Relaxed point defects in TaVO5 (Pnma)

Each is one defect in a periodic cell, named by the atoms that it adds and removes. Nearby atoms may have rearranged, and its site needn't be the most stable one. Unless it was free, the lattice is the bulk crystal's, which may come from another functional.

One interstitial Ta atom (O80Ta17V16, charge +5), loosely relaxed in r2SCAN:
113
Lattice="0 11.0999 6.9745 0 11.0999 -6.9745 -11.8946 0 6.9745" pbc="T T T"
O -0.839 12.741 -4.762
O -3.467 12.489 -3.724
V -1.808 12.497 -3.321
O -1.357 11.034 -2.545
O -1.425 5.507 -2.373
O -1.464 8.307 -2.424
O -1.526 16.521 -2.442
O -1.524 13.775 -2.272
O -7.292 11.596 -1.325
Ta -0.873 4.137 -1.221
O -5.072 9.818 -1.192
Ta -0.689 9.792 -1.157
O -5.189 15.063 -1.144
Ta -0.776 15.224 -1.055
O -2.409 9.785 -0.247
O -2.469 15.278 -0.171
O -2.347 4.037 -0.08
V -7.929 12.582 -0.121
V -4.081 9.882 0.205
V -4.084 4.246 0.264
O -9.444 11.921 0.25
V -4.175 15.303 0.256
O -4.366 5.751 0.945
O -4.397 11.308 1.048
O -4.535 16.776 1.002
Ta -11.239 12.248 1.094
O -6.822 7.011 1.236
O -4.469 8.542 1.205
O -6.887 12.575 1.227
O -4.59 2.992 1.263
O -4.505 14.034 1.311
O -4.563 19.566 1.252
O -10.035 13.965 1.887
O -0.744 6.834 2.238
O -0.989 12.445 2.208
O -0.971 17.985 2.214
Ta -5.201 7.11 2.315
Ta -5.244 1.366 2.379
O -10.47 8.263 2.419
Ta -5.333 18.081 2.393
O -10.582 11.09 2.476
Ta -5.272 12.521 2.454
O -3.436 6.941 3.191
V -9.968 15.141 3.246
O -5.683 5.427 3.256
V -10.069 9.643 3.304
O -3.561 18.033 3.298
V -10.016 4.15 3.415
O -5.942 11.008 3.402
O -3.539 12.488 3.392
O -5.961 16.591 3.404
O -5.848 22.097 3.391
O -6.023 2.628 3.606
V -1.803 6.826 3.648
O -5.969 8.216 3.622
O -8.38 9.688 3.573
O -6.022 13.819 3.605
O -6.078 19.38 3.594
O -8.312 4.171 3.687
V -1.843 12.387 3.675
V -1.878 18.05 3.652
O -8.41 15.23 3.842
Ta -6.474 4.282 4.392
O -1.476 10.967 4.5
O -11.106 15.109 4.48
O -1.453 8.182 4.597
Ta -6.69 9.737 4.594
O -1.287 13.757 4.636
Ta -6.649 20.876 4.606
Ta -6.555 15.311 4.682
O -10.886 9.628 4.799
O -10.681 4.269 5.09
O -7.13 5.741 5.661
O -7.468 11.209 5.747
O -4.931 15.286 5.73
Ta -0.755 9.561 5.832
O -5.155 9.688 5.81
O -7.312 16.839 5.798
O -7.694 8.414 5.896
O -7.4 14.009 6.008
O -7.515 19.657 5.997
O -8.471 3.268 6.562
V -7.781 6.919 6.665
O -2.475 9.588 6.712
V -7.778 12.541 6.77
V -7.772 18.156 6.772
O -11.483 2.836 6.905
O -9.471 6.263 6.922
O -11.887 8.252 6.873
O -0.158 11.106 6.894
O -11.856 16.639 6.894
O -11.863 11.111 6.954
O -11.864 13.896 7.015
O -11.867 19.416 7.015
O -11.781 5.326 7.073
Ta -10.043 4.176 7.195
V -4.139 9.751 7.201
O -9.437 17.99 7.229
O -9.446 12.55 7.267
Ta -11.181 7.035 8.032
O -4.359 11.245 7.977
Ta -11.184 12.5 8.107
Ta -11.184 17.977 8.077
O -6.934 6.974 8.161
O -6.821 12.423 8.187
O -10.146 5.31 9.016
O -10.174 8.212 9.166
O -10.504 11.021 9.355
O -10.509 16.579 9.463
O -10.511 13.838 9.581
V -10.04 9.649 10.215
O -8.416 9.848 10.711
O -11.017 9.526 11.608

One interstitial Ta atom (O80Ta17V16, charge +4, atomic moments summing to 0.9 μB), loosely relaxed in r2SCAN:
113
Lattice="0 11.0999 6.9745 0 11.0999 -6.9745 -11.8946 0 6.9745" pbc="T T T"
O -0.824 12.749 -4.72
O -3.465 12.456 -3.718
V -1.808 12.48 -3.289
O -1.34 11.02 -2.52
O -1.446 5.495 -2.415
O -1.45 8.295 -2.408
O -1.587 16.537 -2.4
O -1.575 13.755 -2.228
Ta -0.877 4.129 -1.251
O -7.292 11.602 -1.335
O -5.061 9.818 -1.204
O -5.17 15.08 -1.163
Ta -0.665 9.755 -1.131
Ta -0.756 15.223 -1.057
O -7.512 8.569 -0.977
O -2.399 9.777 -0.238
O -2.483 15.28 -0.155
O -2.357 4.038 -0.11
V -7.949 12.583 -0.127
V -4.074 9.882 0.198
O -9.448 11.887 0.245
V -4.086 4.248 0.26
V -4.174 15.314 0.251
O -4.359 5.758 0.948
O -4.394 11.31 1.032
O -4.537 16.793 0.997
Ta -11.222 12.293 1.12
O -6.823 7.028 1.239
O -4.471 8.546 1.199
O -6.896 12.575 1.223
O -4.576 19.581 1.24
O -4.577 2.991 1.273
O -4.52 14.037 1.301
O -10.061 13.967 1.812
O -0.991 12.41 2.195
O -0.966 18.012 2.208
O -0.738 6.802 2.273
Ta -5.193 7.11 2.311
Ta -5.232 1.375 2.378
O -10.451 8.261 2.426
Ta -5.284 12.527 2.433
Ta -5.337 18.087 2.388
O -10.587 11.087 2.486
O -5.696 5.431 3.249
O -3.44 6.97 3.2
V -10.064 9.647 3.309
V -9.978 15.12 3.327
O -3.555 18.069 3.284
V -10.016 4.145 3.399
O -5.941 11.006 3.386
O -3.542 12.471 3.37
O -5.917 16.598 3.414
O -5.844 22.097 3.382
O -6.017 2.627 3.61
O -5.965 8.219 3.618
O -8.373 9.702 3.573
O -5.992 13.81 3.618
V -1.877 18.057 3.643
O -6.081 19.386 3.592
O -8.31 4.169 3.678
V -1.808 6.838 3.678
V -1.852 12.372 3.659
O -8.349 15.247 3.815
Ta -6.478 4.284 4.393
O -1.484 10.963 4.508
O -11.189 15.126 4.547
O -1.44 8.192 4.621
Ta -6.68 9.742 4.589
O -1.308 13.754 4.598
Ta -6.646 20.889 4.604
Ta -6.582 15.312 4.655
O -10.87 9.612 4.811
O -10.708 4.255 5.039
O -7.126 5.73 5.668
O -7.45 11.213 5.748
O -4.944 15.283 5.75
O -5.132 9.703 5.79
O -7.289 16.853 5.805
O -7.674 8.413 5.888
Ta -0.736 9.593 5.854
O -7.389 14.012 6.023
O -8.481 3.242 6.536
V -7.782 6.918 6.663
O -2.464 9.593 6.732
V -7.77 12.544 6.774
V -7.765 18.166 6.77
O -11.532 2.829 6.866
O -9.462 6.284 6.904
O -11.875 8.231 6.908
O -0.155 11.133 6.91
O -11.875 16.646 6.918
O -11.796 5.34 7.007
O -11.845 11.093 6.961
O -11.883 13.89 7.041
O -11.845 19.434 7.023
Ta -10.072 4.157 7.224
V -4.133 9.76 7.195
O -9.432 17.988 7.217
O -9.443 12.548 7.26
O -4.358 11.256 7.966
Ta -11.167 6.981 8.07
Ta -11.18 12.494 8.108
Ta -11.176 17.983 8.076
O -6.941 6.976 8.167
O -6.82 12.423 8.196
O -10.206 5.258 8.936
O -10.18 8.202 9.191
O -10.495 11.016 9.358
O -10.504 16.579 9.447
O -10.508 13.826 9.567
V -10.038 9.644 10.221
O -8.411 9.844 10.704
O -11.008 9.542 11.623

One interstitial V atom (O80Ta16V17, charge +5), loosely relaxed in r2SCAN:
113
Lattice="0 11.0999 6.9745 0 11.0999 -6.9745 -11.8946 0 6.9745" pbc="T T T"
O -1.029 12.74 -4.908
O -3.528 12.542 -3.612
V -1.837 12.54 -3.381
V -1.806 6.87 -3.237
O -1.347 11.054 -2.662
O -1.45 8.284 -2.407
O -1.401 13.813 -2.381
O -1.622 16.597 -2.417
O -1.27 5.486 -2.263
O -5.156 9.836 -1.192
Ta -0.754 9.857 -1.24
O -7.427 11.356 -1.243
Ta -0.696 15.292 -1.167
Ta -0.665 4.133 -1.043
O -5.425 15.329 -1.002
O -2.499 9.906 -0.39
O -2.485 15.244 -0.339
O -0.039 11.185 -0.104
O -0.013 16.715 -0.112
O -2.198 4.136 0.026
O -0.267 8.388 0.034
V -7.956 12.342 -0.002
V -4.126 9.838 0.167
V -4.134 15.295 0.217
V -3.992 4.197 0.295
O -9.441 11.766 0.539
O -4.383 8.367 1.02
O -4.422 13.919 1.146
O -4.46 2.841 1.162
O -4.395 5.568 1.172
O -6.808 6.993 1.22
O -4.422 11.158 1.183
Ta -11.267 12.311 1.161
O -4.366 16.676 1.155
O -4.447 19.465 1.199
O -6.818 12.536 1.251
O -0.811 6.613 2.201
O -0.942 12.567 2.224
Ta -5.179 7.136 2.31
O -0.951 17.957 2.265
Ta -5.254 1.367 2.401
Ta -5.206 18.041 2.425
O -10.399 8.157 2.497
O -10.864 10.874 2.463
Ta -5.174 12.557 2.456
O -10.226 13.442 2.647
O -3.447 7.067 3.236
V -9.903 14.983 3.187
V -10.014 4.12 3.288
V -10.112 9.6 3.335
O -5.897 8.453 3.421
O -3.451 12.619 3.407
O -3.507 17.948 3.406
O -5.952 0.023 3.49
O -8.312 4.177 3.525
O -5.929 11.179 3.543
O -5.876 13.942 3.526
O -5.988 16.664 3.48
O -5.981 19.435 3.497
O -5.928 2.837 3.568
O -5.886 5.71 3.55
V -1.793 6.886 3.638
O -8.409 9.803 3.627
V -1.759 12.493 3.719
O -8.365 15.123 3.848
Ta -6.591 4.313 4.438
O -11.089 15.426 4.359
O -1.284 8.247 4.528
O -1.467 11.016 4.453
Ta -6.68 9.795 4.566
Ta -6.706 20.814 4.556
Ta -6.521 15.299 4.701
O -1.141 13.778 4.78
O -10.91 9.538 4.853
O -10.574 4.208 5.008
O -7.375 8.111 5.667
O -5.139 9.707 5.823
Ta -0.723 9.664 5.843
O -4.877 15.332 5.779
O -7.481 11.056 5.926
O -7.297 13.874 5.929
O -7.366 16.72 5.871
O -7.513 19.537 5.9
O -8.174 5.313 6.02
O -8.576 2.898 6.464
V -9.62 4.266 6.727
O -2.479 9.67 6.672
V -7.861 6.972 6.785
V -7.769 12.495 6.801
V -7.787 18.095 6.777
O -11.377 5.506 6.913
O -0.176 11.241 6.851
O -11.821 13.965 6.94
O -11.221 2.937 7.073
O -11.873 19.516 7.068
V -4.132 9.729 7.206
O -9.45 12.569 7.215
O -9.456 18.003 7.229
O -9.438 7.351 7.291
Ta -11.298 7.169 7.996
Ta -11.209 12.519 8.031
O -6.789 6.862 8.102
O -4.426 11.165 8.102
Ta -11.213 18.031 8.061
O -6.862 12.505 8.262
O -9.606 4.64 8.435
O -10.547 11 9.26
O -10.547 16.529 9.361
O -10.522 8.187 9.48
O -10.466 13.786 9.505
V -10.11 9.698 10.249
O -8.418 9.759 10.587
O -10.939 9.785 11.739

One interstitial V atom (O80Ta16V17, charge +4, atomic moments summing to 0.9 μB), loosely relaxed in r2SCAN:
113
Lattice="0 11.0999 6.9745 0 11.0999 -6.9745 -11.8946 0 6.9745" pbc="T T T"
O -1.028 12.704 -4.95
O -3.532 12.613 -3.607
O -5.903 11.062 -3.465
V -1.834 12.563 -3.417
V -1.826 6.89 -3.255
O -1.399 11.079 -2.653
O -1.468 8.304 -2.425
O -1.343 13.842 -2.448
O -1.575 16.621 -2.436
O -1.298 5.499 -2.271
O -7.406 11.324 -1.261
O -5.159 9.754 -1.152
Ta -0.792 9.874 -1.241
Ta -0.66 15.297 -1.193
Ta -0.684 4.163 -1.06
O -5.366 15.282 -0.991
O -2.449 15.25 -0.378
O -2.509 9.818 -0.347
O -0.076 11.199 -0.107
V -7.871 12.48 -0.137
O -0.013 16.723 -0.12
O -2.211 4.13 0.031
O -0.222 8.402 -0.013
V -4.144 9.747 0.223
V -4.085 15.29 0.221
V -4.005 4.177 0.326
O -9.367 12.021 0.495
O -4.441 8.31 1.1
Ta -11.228 12.316 1.138
O -4.336 16.68 1.149
O -4.493 2.837 1.205
O -4.427 5.541 1.205
O -4.425 11.105 1.201
O -6.735 12.644 1.15
O -4.324 13.917 1.171
O -4.464 19.492 1.206
O -6.849 6.939 1.27
O -0.856 6.692 2.178
O -0.952 12.558 2.223
O -0.973 17.981 2.244
Ta -5.255 7.038 2.411
O -10.771 10.864 2.375
Ta -5.186 12.552 2.408
Ta -5.237 18.039 2.397
Ta -5.307 1.406 2.492
O -10.389 8.145 2.5
O -10.297 13.442 2.705
V -9.882 14.978 3.185
O -3.492 7.003 3.282
V -10.097 9.596 3.327
O -8.339 4.196 3.446
O -3.461 12.601 3.401
O -3.514 17.966 3.391
O -5.915 8.417 3.478
O -5.963 11.176 3.501
O -5.862 13.915 3.536
O -5.962 16.64 3.483
O -6 19.398 3.512
O -5.97 5.639 3.649
V -1.817 6.905 3.633
O -6.054 2.756 3.695
O -8.409 9.784 3.662
V -1.777 12.498 3.719
O -8.34 15.071 3.858
O -11.046 15.488 4.357
O -1.344 8.276 4.536
O -1.484 11.028 4.47
Ta -6.725 4.265 4.6
Ta -6.659 9.812 4.589
Ta -6.705 20.788 4.587
Ta -6.503 15.277 4.695
O -10.95 9.595 4.811
O -1.166 13.79 4.778
O -10.604 4.225 4.972
O -7.366 8.186 5.722
Ta -0.74 9.671 5.845
O -5.109 9.768 5.821
O -4.875 15.309 5.801
O -8.057 5.399 5.939
O -7.469 11.075 5.944
O -7.358 16.696 5.878
O -7.511 19.5 5.929
O -7.281 13.872 5.966
O -8.262 2.985 6.121
V -9.659 4.195 6.727
O -2.462 9.724 6.73
V -7.855 6.975 6.764
O -0.109 11.241 6.82
V -7.766 12.5 6.832
V -7.791 18.057 6.796
O -11.435 5.5 6.946
O -11.806 13.965 6.919
O -11.19 2.938 7.038
O -11.874 19.521 7.06
V -4.133 9.777 7.239
O -9.457 12.564 7.212
O -9.468 17.982 7.215
O -9.446 7.321 7.278
Ta -11.297 7.173 7.972
Ta -11.215 12.523 8.038
O -6.786 6.85 8.108
O -4.447 11.184 8.141
Ta -11.22 18.03 8.061
O -6.883 12.5 8.313
O -9.564 4.585 8.438
O -10.538 10.984 9.235
O -10.589 16.535 9.341
O -10.514 8.17 9.478
O -10.494 13.784 9.49
V -10.109 9.684 10.24
V -10.033 15.229 10.244
O -8.42 9.737 10.608
O -10.963 9.77 11.711

O in place of one Ta atom (O81Ta15V16, charge -1), loosely relaxed in r2SCAN:
112
Lattice="0 11.0999 6.9745 0 11.0999 -6.9745 -11.8946 0 6.9745" pbc="T T T"
O -1.382 12.47 -4.736
O -3.699 12.505 -3.368
V -1.928 12.435 -3.219
O -1.538 5.456 -2.519
O -1.557 16.467 -2.506
O -1.462 10.96 -2.435
O -1.431 8.25 -2.342
O -1.335 13.797 -2.289
Ta -0.807 4.27 -1.284
O -5.011 9.657 -1.296
O -5.007 15.389 -1.299
Ta -0.625 9.734 -1.119
O -7.411 11.016 -1.085
Ta -0.64 15.203 -1.111
O -2.429 9.725 -0.196
V -7.801 12.491 -0.231
O -2.431 15.25 -0.185
O -2.346 4.139 -0.109
O -0.157 16.824 -0.124
O -0.004 11.162 -0.021
O -9.387 12.539 -0.031
O -0.054 8.311 0.051
V -4.096 9.698 0.175
V -4.103 15.302 0.174
V -4.061 4.139 0.265
O -4.539 13.879 1.004
O -4.49 5.547 1.121
O -4.454 8.303 1.081
O -4.518 11.096 1.062
O -4.455 16.67 1.125
O -4.453 19.433 1.069
O -4.4 2.756 1.183
O -6.925 7.03 1.292
O -6.949 12.496 1.329
O -0.998 6.831 2.19
O -0.983 18.136 2.173
O -10.483 10.738 2.303
Ta -5.306 12.508 2.296
O -0.827 12.484 2.32
Ta -5.298 6.953 2.38
Ta -5.286 18.083 2.374
Ta -5.242 1.41 2.477
O -10.325 8.047 2.463
O -10.28 13.869 2.646
O -3.458 12.532 3.182
O -3.523 6.899 3.315
V -10.015 9.558 3.271
V -9.994 15.28 3.332
O -3.519 18.17 3.3
O -6.039 2.858 3.414
O -5.963 19.479 3.423
O -5.988 5.611 3.487
O -5.827 8.375 3.515
O -5.861 11.16 3.527
O -5.842 13.926 3.463
V -1.867 6.779 3.641
O -8.273 9.718 3.648
O -5.834 16.713 3.568
V -1.859 18.095 3.621
O -8.426 4.322 3.664
V -1.849 12.42 3.698
O -8.258 15.384 3.699
O -1.592 10.941 4.523
Ta -6.669 4.18 4.614
Ta -6.615 9.767 4.56
Ta -6.579 15.266 4.572
Ta -6.673 20.838 4.621
O -11.001 4.025 4.747
O -1.385 8.135 4.705
O -1.472 13.74 4.747
O -10.931 9.633 4.785
O -10.917 15.362 4.832
O -7.339 2.809 5.826
Ta -0.777 9.531 5.752
O -4.94 9.809 5.776
O -7.358 13.862 5.825
O -4.93 15.196 5.78
O -7.426 19.349 5.82
O -7.474 5.58 5.878
O -7.308 8.341 5.896
O -7.379 11.076 5.9
O -7.281 16.598 5.99
O -0.263 11.9 6.477
V -7.791 6.98 6.767
V -7.748 12.496 6.756
V -7.781 18.002 6.773
O -11.884 5.507 6.874
O -2.328 9.807 6.87
O -9.486 7.059 7.136
O -9.448 12.503 7.124
O -11.814 13.99 7.134
O -9.49 17.925 7.087
O -11.767 19.636 7.073
V -4.059 9.77 7.224
O -11.803 2.769 7.309
O -11.746 1.499 7.468
Ta -11.186 18.038 8.031
Ta -11.192 6.877 8.054
Ta -11.136 12.483 8.083
O -6.902 6.904 8.244
O -4.444 11.115 8.185
O -6.843 12.523 8.192
O -10.461 5.494 9.237
O -10.649 16.469 9.248
O -10.378 11.013 9.281
O -10.257 13.732 9.442
O -10.574 8.255 9.467
V -10.078 15.21 10.246
V -10.097 9.673 10.276
O -6.088 11.132 10.451
O -8.431 9.6 10.652
O -11.006 9.879 11.756

O in place of one Ta atom (O81Ta15V16, charge -3), loosely relaxed in r2SCAN:
112
Lattice="0 11.0999 6.9745 0 11.0999 -6.9745 -11.8946 0 6.9745" pbc="T T T"
O -1.51 12.529 -4.627
O -3.805 12.474 -3.291
V -1.832 6.891 -3.242
V -2.04 12.486 -3.124
O -1.457 5.492 -2.321
O -1.531 8.28 -2.332
O -1.497 11.024 -2.313
O -1.524 13.921 -2.258
O -1.548 16.662 -2.344
O -4.888 9.662 -1.377
O -4.873 15.327 -1.382
Ta -0.684 4.074 -1.115
Ta -0.67 9.721 -1.115
O -7.239 11.031 -1.079
Ta -0.675 15.252 -1.103
O -0.072 2.545 -0.194
O -9.328 12.51 -0.233
V -7.736 12.489 -0.248
O -2.407 4.137 -0.143
O -2.413 9.718 -0.077
O -0.09 8.226 -0.013
O -2.41 15.271 -0.05
O -0.089 16.762 -0.029
V -4.079 4.135 0.245
V -4.107 9.703 0.155
V -4.107 15.276 0.159
O -4.54 8.307 1.035
O -4.606 11.101 0.998
O -4.609 13.869 0.987
O -4.557 16.661 1.046
O -4.454 5.546 1.13
O -4.454 19.42 1.123
O -4.438 2.736 1.163
O -6.918 6.913 1.297
O -7.035 12.485 1.387
O -0.899 6.912 2.293
Ta -5.349 12.49 2.298
O -0.841 12.485 2.252
O -0.897 18.045 2.295
Ta -5.258 1.387 2.437
Ta -5.246 6.941 2.379
O -10.345 8.183 2.418
O -10.476 10.902 2.413
O -10.45 14.055 2.408
Ta -5.25 18.037 2.384
O -3.499 12.495 3.096
O -3.493 7.012 3.286
V -10.034 9.646 3.298
V -10.037 15.319 3.295
O -3.496 17.965 3.287
O -6.069 2.827 3.389
O -5.912 5.591 3.499
O -5.896 8.342 3.49
O -5.847 11.11 3.516
O -5.85 13.879 3.505
O -5.909 16.648 3.505
O -5.906 19.401 3.494
V -1.881 12.478 3.624
O -8.374 4.293 3.72
V -1.83 6.962 3.732
O -8.296 9.752 3.661
O -8.302 15.232 3.677
O -1.587 11.06 4.519
O -1.569 13.873 4.548
Ta -6.612 4.166 4.609
Ta -6.624 9.732 4.563
Ta -6.625 15.245 4.569
Ta -6.622 20.814 4.609
O -10.998 4.143 4.666
O -1.44 8.348 4.669
O -10.961 9.631 4.804
O -10.982 15.324 4.791
O -4.986 9.734 5.773
O -4.982 15.24 5.772
O -7.204 2.83 5.889
O -7.339 5.572 5.915
O -7.365 8.341 5.89
Ta -0.69 9.791 5.856
O -7.367 11.088 5.879
O -7.36 13.877 5.876
O -7.367 16.62 5.909
O -7.339 19.389 5.899
O -0.097 11.346 6.745
V -7.78 6.96 6.781
O -2.41 9.732 6.83
V -7.765 12.484 6.756
V -7.78 18.013 6.783
O -11.848 5.399 7.025
O -11.851 11.065 7.022
O -11.841 13.926 7.043
O -11.843 19.585 7.041
O -9.485 6.951 7.077
O -9.465 12.487 7.061
O -9.484 18.028 7.079
V -4.082 9.734 7.219
O -11.711 1.384 7.526
Ta -11.201 6.885 8.052
O -4.442 11.127 8.145
Ta -11.144 12.486 8.067
Ta -11.2 18.089 8.055
O -6.906 12.484 8.22
O -6.922 6.973 8.272
O -10.447 16.577 9.244
O -10.452 8.383 9.255
O -10.291 11.141 9.349
O -10.35 5.678 9.383
O -10.28 13.82 9.357
V -10.031 9.706 10.224
V -10.026 15.261 10.223
O -6.088 11.064 10.374
O -8.378 9.575 10.685
O -10.996 9.727 11.645

O in place of one Ta atom (O81Ta15V16, charge -5), loosely relaxed in r2SCAN:
112
Lattice="0 11.0999 6.9745 0 11.0999 -6.9745 -11.8946 0 6.9745" pbc="T T T"
O -1.438 12.262 -4.647
O -3.756 12.482 -3.31
V -1.981 12.307 -3.15
O -1.596 10.79 -2.378
O -1.674 16.419 -2.415
O -1.326 13.686 -2.258
O -1.411 8.048 -2.147
O -4.942 9.69 -1.348
O -7.188 11.247 -1.268
O -4.97 15.33 -1.338
Ta -0.756 4.085 -1.163
Ta -0.663 15.175 -1.171
Ta -0.656 9.627 -1.071
O -0.075 5.733 -0.294
V -7.794 12.563 -0.278
O -9.372 12.399 -0.166
O -2.475 4.263 -0.142
O -2.447 9.646 -0.063
O -0.054 11.186 -0.113
O -2.445 15.134 -0.134
O -0.148 16.735 -0.113
O -0.033 3.087 0.171
V -4.134 9.779 0.178
V -4.115 15.329 0.159
V -4.124 4.217 0.271
O -4.595 5.716 0.935
O -4.517 11.258 0.952
O -4.409 16.805 0.972
O -4.692 14.031 1.117
O -4.662 8.483 1.152
O -4.67 19.588 1.16
O -7.01 12.442 1.313
O -4.416 2.93 1.38
O -7.012 7.104 1.395
O -0.82 6.712 2.27
O -0.892 12.449 2.274
Ta -5.387 12.538 2.316
O -0.837 18.066 2.277
Ta -5.217 1.42 2.448
Ta -5.283 6.969 2.405
O -10.233 7.986 2.428
O -10.45 10.691 2.362
Ta -5.234 18.074 2.387
O -9.548 13.799 2.928
O -3.503 6.935 3.16
O -3.569 12.59 3.193
O -3.467 18.2 3.204
V -10.018 9.474 3.296
V -9.846 15.315 3.339
O -5.894 5.468 3.361
O -5.85 11.033 3.403
O -6.129 13.838 3.526
O -5.639 16.542 3.476
O -6.152 2.679 3.555
O -6.029 19.284 3.584
O -8.405 4.301 3.666
V -1.84 6.774 3.675
O -5.897 8.245 3.686
O -8.294 9.661 3.734
V -1.928 12.378 3.667
V -1.817 17.957 3.688
O -8.267 15.9 3.881
O -1.731 10.86 4.422
O -1.646 16.432 4.39
O -11.045 4.1 4.619
Ta -6.691 4.177 4.593
O -1.45 8.062 4.627
Ta -6.612 9.763 4.597
Ta -6.58 15.344 4.613
Ta -6.65 20.858 4.573
O -1.508 13.637 4.736
O -10.99 15.352 4.704
O -10.989 9.519 4.784
O -7.291 5.778 5.739
O -4.945 9.889 5.752
O -7.32 11.284 5.753
O -5 15.026 5.796
Ta -0.687 9.842 5.899
O -7.582 14.07 5.871
O -7.441 3.035 5.983
O -7.023 16.822 5.998
O -7.437 19.571 5.982
O -7.309 8.532 6.099
O -0.169 11.291 6.676
V -7.783 12.602 6.722
V -7.743 7.035 6.787
V -7.747 18.119 6.819
O -2.439 9.586 6.868
O -9.439 6.99 7.033
O -9.452 17.891 7.011
O -11.772 19.541 7.043
O -9.446 12.425 7.145
O -11.782 13.966 7.1
O -11.856 8.418 7.207
V -4.088 9.816 7.224
Ta -11.186 6.777 8.008
Ta -11.199 18.032 7.975
O -4.321 11.287 8.082
Ta -11.199 12.439 8.07
O -6.812 12.613 8.121
O -11.403 2.603 8.229
O -6.915 6.827 8.29
O -10.348 5.274 8.996
O -10.525 16.379 9.118
O -10.471 10.866 9.173
O -10.294 8.075 9.425
O -10.274 13.628 9.451
V -10.07 9.561 10.199
O -5.994 10.95 10.225
V -10.074 15.16 10.188
O -8.402 9.68 10.683
O -11.049 9.643 11.589

O in place of one Ta atom (O81Ta15V16, charge -2, atomic moments summing to 0.9 μB), loosely relaxed in r2SCAN:
112
Lattice="0 11.0999 6.9745 0 11.0999 -6.9745 -11.8946 0 6.9745" pbc="T T T"
O -1.398 12.489 -4.654
O -3.73 12.519 -3.344
V -1.962 12.443 -3.166
O -1.502 5.389 -2.475
O -1.56 16.525 -2.463
O -1.506 10.934 -2.4
O -1.436 8.189 -2.287
O -1.377 13.818 -2.237
O -4.968 9.681 -1.312
O -4.968 15.372 -1.32
Ta -0.748 4.136 -1.196
Ta -0.649 9.722 -1.121
O -7.361 11.022 -1.082
Ta -0.65 15.229 -1.103
V -7.778 12.492 -0.225
O -2.39 4.163 -0.141
O -2.422 9.714 -0.137
O -2.423 15.272 -0.134
O -0.149 16.853 -0.116
O -0.006 11.156 -0.027
O -9.356 12.508 -0.041
O -0.045 8.302 0.056
V -4.099 9.708 0.182
V -4.105 15.298 0.174
V -4.079 4.149 0.261
O -4.561 13.877 0.997
O -4.487 5.552 1.139
O -4.492 8.311 1.072
O -4.54 11.104 1.06
O -4.492 16.667 1.113
O -4.43 19.433 1.096
O -4.403 2.752 1.177
O -6.922 7.008 1.302
O -6.967 12.496 1.355
O -0.958 6.875 2.243
O -0.943 18.098 2.232
O -10.484 10.781 2.326
Ta -5.317 12.513 2.311
O -0.837 12.507 2.277
Ta -5.276 6.958 2.393
Ta -5.253 18.075 2.394
Ta -5.246 1.422 2.47
O -10.327 8.085 2.461
O -10.33 13.864 2.614
O -3.475 12.55 3.152
O -3.506 6.964 3.319
V -10.022 9.589 3.279
V -10.018 15.258 3.317
O -3.495 18.079 3.314
O -6.046 2.865 3.411
O -5.964 5.619 3.505
O -5.85 8.378 3.515
O -5.858 11.159 3.542
O -5.855 13.929 3.476
O -5.918 19.471 3.452
O -5.867 16.71 3.563
O -8.407 4.329 3.676
V -1.845 6.858 3.695
O -8.281 9.739 3.657
V -1.862 12.402 3.654
O -8.28 15.347 3.684
V -1.83 18 3.687
O -1.634 10.879 4.385
Ta -6.66 4.185 4.624
Ta -6.621 9.763 4.571
Ta -6.608 15.273 4.575
Ta -6.65 20.842 4.618
O -11.002 4.068 4.689
O -1.376 8.198 4.739
O -1.486 13.702 4.722
O -10.946 9.639 4.79
O -10.937 15.36 4.824
O -7.317 2.825 5.845
Ta -0.737 9.651 5.795
O -4.958 9.788 5.787
O -7.373 13.867 5.832
O -4.969 15.219 5.787
O -7.39 19.367 5.841
O -7.425 5.585 5.906
O -7.329 8.35 5.903
O -7.376 11.082 5.904
O -7.326 16.608 5.978
O -0.293 11.762 6.233
V -7.78 6.983 6.789
V -7.755 12.498 6.76
V -7.782 18.019 6.784
O -11.885 5.477 6.9
O -2.353 9.815 6.854
O -11.848 2.714 7.103
O -9.479 7.019 7.131
O -9.456 12.493 7.099
O -11.801 14.005 7.122
O -9.492 17.992 7.087
O -11.781 19.691 7.1
V -4.065 9.769 7.231
O -11.798 1.374 7.324
Ta -11.2 18.064 8.041
Ta -11.202 6.87 8.051
Ta -11.146 12.484 8.07
O -4.446 11.124 8.183
O -6.865 12.528 8.204
O -6.894 6.943 8.266
O -10.459 5.492 9.248
O -10.579 16.493 9.207
O -10.377 11.029 9.28
O -10.499 8.254 9.414
O -10.245 13.744 9.415
V -10.062 9.665 10.244
V -10.056 15.225 10.216
O -6.081 11.129 10.435
O -8.395 9.608 10.644
O -10.978 9.791 11.711
